Relaxed structures: Pm-3m NbIr3(110) on Im-3m W(110)

2 cells of NbIr3(110) on 6 of W(110), with [1-10] along [1-1-1]; the film is strained by −0.5% and −0.5% in the plane and +0.4% along its normal. The learned potential PET-MAD placed the film on the substrate, for up to three pairs of terminations. DFT then relaxed up to 6 Å on each side of the interface, with the rest of the substrate held and the rest of the film rigid, and the same atoms of each slab alone.

The interface (30 Ir, 10 Nb and 36 W atoms), relaxed in r2SCAN+rVV10:
76
Lattice="-5.4713 0 0 0 -7.7376 0 0 0 38.4" pbc="T T F"
W -4.559 -6.445 6.507
W -1.823 -6.445 6.507
W -5.47 -3.866 6.507
W -2.735 -3.866 6.507
W -3.647 -1.287 6.507
W -0.911 -1.287 6.507
W -5.47 -7.736 8.658
W -2.734 -7.736 8.658
W -3.646 -5.157 8.658
W -0.911 -5.157 8.658
W -4.558 -2.578 8.658
W -1.823 -2.578 8.658
W -4.559 -6.448 10.886
W -1.824 -6.448 10.886
W -2.736 -3.869 10.886
W 0 -3.869 10.886
W -3.647 -1.29 10.886
W -0.912 -1.29 10.886
W -3.647 -5.152 13.117
W -0.913 -5.152 13.119
W -4.559 -2.581 13.128
W -1.825 -2.577 13.128
W -5.47 -0.007 13.119
W -2.736 -0.006 13.117
W -4.567 -6.447 15.322
W -1.817 -6.45 15.322
W -5.447 -3.864 15.369
W -2.713 -3.867 15.374
W -3.671 -1.291 15.376
W -0.937 -1.295 15.371
W -2.839 -7.727 17.509
W -3.545 -5.168 17.506
W -0.104 -7.714 17.573
W -0.809 -5.182 17.57
W -4.585 -2.579 17.661
W -1.801 -2.581 17.657
Ir -4.664 -4.454 19.681
Ir -2.007 -4.492 19.67
Ir -4.377 -0.682 19.669
Ir -1.72 -0.722 19.68
Nb -0.456 -6.457 20.798
Ir -3.192 -6.456 21.03
Nb -0.456 -2.588 20.968
Ir -3.192 -2.588 21.063
Ir -4.558 -4.539 22.408
Ir -1.811 -4.536 22.4
Ir -4.573 -0.638 22.4
Ir -1.826 -0.635 22.407
Nb -3.192 -6.456 23.717
Nb -3.192 -2.587 23.706
Ir -0.456 -6.456 23.765
Ir -0.456 -2.587 23.764
Ir -4.56 -4.522 25.138
Ir -1.824 -4.522 25.136
Ir -4.56 -0.653 25.138
Ir -1.824 -0.653 25.136
Ir -3.192 -6.455 26.518
Nb -0.457 -6.456 26.518
Ir -3.192 -2.586 26.518
Nb -0.457 -2.587 26.518
Ir -4.563 -4.524 27.895
Ir -1.82 -4.523 27.895
Ir -4.563 -0.655 27.895
Ir -1.82 -0.655 27.895
Nb -3.192 -6.457 29.274
Ir -0.456 -6.457 29.297
Nb -3.192 -2.588 29.274
Ir -0.456 -2.588 29.297
Ir -4.569 -4.524 30.726
Ir -1.814 -4.524 30.723
Ir -4.569 -0.656 30.726
Ir -1.814 -0.656 30.723
Ir -3.19 -6.458 31.885
Nb -0.456 -6.459 31.902
Ir -3.19 -2.59 31.885
Nb -0.456 -2.59 31.902

The strained slab of Pm-3m NbIr3(110) alone (30 Ir and 10 Nb atoms), relaxed in r2SCAN+rVV10:
40
Lattice="-5.4713 0 0 0 -7.7376 0 0 0 25.6" pbc="T T F"
Ir -4.586 -4.521 6.724
Ir -1.802 -4.521 6.724
Ir -4.585 -0.652 6.724
Ir -1.802 -0.652 6.724
Nb -0.458 -6.455 7.918
Nb -0.458 -2.587 7.918
Ir -3.194 -6.455 7.996
Ir -3.194 -2.587 7.996
Ir -4.557 -4.521 9.388
Ir -1.831 -4.521 9.387
Ir -4.557 -0.652 9.388
Ir -1.831 -0.652 9.387
Nb -3.194 -6.455 10.714
Ir -0.458 -6.456 10.746
Nb -3.194 -2.587 10.714
Ir -0.458 -2.587 10.746
Ir -4.562 -4.521 12.107
Ir -1.826 -4.521 12.105
Ir -4.562 -0.653 12.107
Ir -1.826 -0.652 12.105
Ir -3.194 -6.454 13.487
Nb -0.459 -6.455 13.487
Ir -3.194 -2.586 13.487
Nb -0.459 -2.587 13.487
Ir -4.566 -4.523 14.864
Ir -1.823 -4.523 14.864
Ir -4.566 -0.654 14.864
Ir -1.823 -0.654 14.864
Nb -3.194 -6.456 16.243
Nb -3.194 -2.587 16.243
Ir -0.458 -6.456 16.266
Ir -0.458 -2.587 16.266
Ir -4.571 -4.524 17.695
Ir -1.816 -4.524 17.692
Ir -4.571 -0.655 17.695
Ir -1.816 -0.655 17.692
Ir -3.192 -6.458 18.854
Nb -0.458 -6.458 18.871
Ir -3.192 -2.589 18.854
Nb -0.458 -2.589 18.871

The interface (30 Ir, 10 Nb and 36 W atoms), relaxed in r2SCAN+rVV10:
76
Lattice="-5.4713 0 0 0 -7.7376 0 0 0 40.32" pbc="T T F"
W -4.559 -6.445 7.399
W -1.823 -6.445 7.399
W -5.47 -3.866 7.399
W -2.735 -3.866 7.399
W -3.647 -1.287 7.399
W -0.911 -1.287 7.399
W -5.47 -7.736 9.55
W -2.734 -7.736 9.55
W -3.646 -5.157 9.55
W -0.911 -5.157 9.55
W -4.558 -2.578 9.55
W -1.823 -2.578 9.55
W -4.559 -6.448 11.778
W -1.824 -6.448 11.778
W -2.736 -3.869 11.778
W 0 -3.869 11.778
W -3.647 -1.29 11.778
W -0.912 -1.29 11.778
W -2.743 -7.73 14.015
W -0.002 -7.726 14.008
W -3.651 -5.168 14.021
W -0.914 -5.17 14.021
W -4.559 -2.593 13.997
W -1.818 -2.59 14.008
W -2.729 -3.901 16.236
W -3.648 -1.278 16.183
W -0.905 -1.29 16.18
W -4.587 -6.433 16.317
W -1.843 -6.436 16.3
W -5.454 -3.909 16.259
W -1.758 -2.553 18.304
W -4.466 -2.563 18.357
W -2.845 -0.069 18.433
W -0.135 -0.079 18.469
W -3.631 -5.128 18.648
W -0.916 -5.123 18.653
Ir -4.897 -6.748 20.589
Ir -5.173 -2.962 20.642
Nb -2.431 -2.931 20.748
Nb -2.159 -6.789 20.774
Ir -0.904 -4.882 21.99
Ir -3.658 -4.841 22
Ir -3.675 -0.993 22.013
Ir -0.893 -1.015 22.015
Nb -5.044 -6.8 23.39
Ir -2.3 -6.796 23.435
Nb -4.995 -2.936 23.448
Ir -2.278 -2.936 23.433
Ir -3.653 -4.868 24.787
Ir -0.922 -4.87 24.785
Ir -3.658 -0.993 24.781
Ir -0.919 -0.995 24.782
Ir -5.022 -6.8 26.168
Nb -2.287 -6.801 26.168
Ir -5.022 -2.931 26.168
Nb -2.287 -2.932 26.168
Ir -3.655 -4.867 27.549
Ir -0.918 -4.867 27.547
Ir -3.655 -0.998 27.549
Ir -0.918 -0.998 27.547
Nb -5.022 -6.8 28.944
Ir -2.286 -6.801 28.911
Nb -5.022 -2.931 28.944
Ir -2.286 -2.932 28.911
Ir -3.647 -4.87 30.283
Ir -0.921 -4.867 30.284
Ir -3.647 -1.001 30.283
Ir -0.921 -0.998 30.284
Ir -5.019 -6.801 31.637
Ir -5.019 -2.933 31.637
Nb -2.284 -6.799 31.762
Nb -2.284 -2.93 31.762
Ir -3.637 -4.867 32.923
Ir -0.924 -4.869 32.924
Ir -3.637 -0.998 32.923
Ir -0.924 -1 32.924

The strained slab of Pm-3m NbIr3(110) alone (30 Ir and 10 Nb atoms), relaxed in r2SCAN+rVV10:
40
Lattice="-5.4713 0 0 0 -7.7376 0 0 0 25.6" pbc="T T F"
Ir -5.031 -6.828 6.733
Nb -2.295 -6.828 6.747
Ir -5.031 -2.959 6.733
Nb -2.296 -2.959 6.747
Ir -3.655 -4.894 7.874
Ir -0.936 -4.894 7.874
Ir -3.655 -1.025 7.874
Ir -0.936 -1.025 7.874
Ir -2.296 -6.828 9.325
Ir -2.296 -2.959 9.325
Nb -5.031 -6.828 9.375
Nb -5.031 -2.959 9.375
Ir -3.659 -4.894 10.725
Ir -0.932 -4.894 10.725
Ir -3.659 -1.025 10.725
Ir -0.932 -1.025 10.725
Ir -5.031 -6.827 12.116
Nb -2.296 -6.828 12.116
Ir -5.031 -2.958 12.116
Nb -2.296 -2.959 12.116
Ir -3.664 -4.894 13.497
Ir -0.928 -4.894 13.495
Ir -3.664 -1.025 13.497
Ir -0.928 -1.025 13.495
Nb -5.031 -6.827 14.892
Ir -2.295 -6.828 14.858
Nb -5.031 -2.958 14.892
Ir -2.295 -2.959 14.858
Ir -3.656 -4.897 16.231
Ir -0.93 -4.894 16.232
Ir -3.656 -1.028 16.231
Ir -0.93 -1.025 16.232
Ir -5.028 -6.828 17.585
Ir -5.028 -2.96 17.585
Nb -2.293 -6.826 17.709
Nb -2.293 -2.958 17.709
Ir -3.646 -4.894 18.871
Ir -0.934 -4.896 18.872
Ir -3.646 -1.025 18.871
Ir -0.934 -1.027 18.872
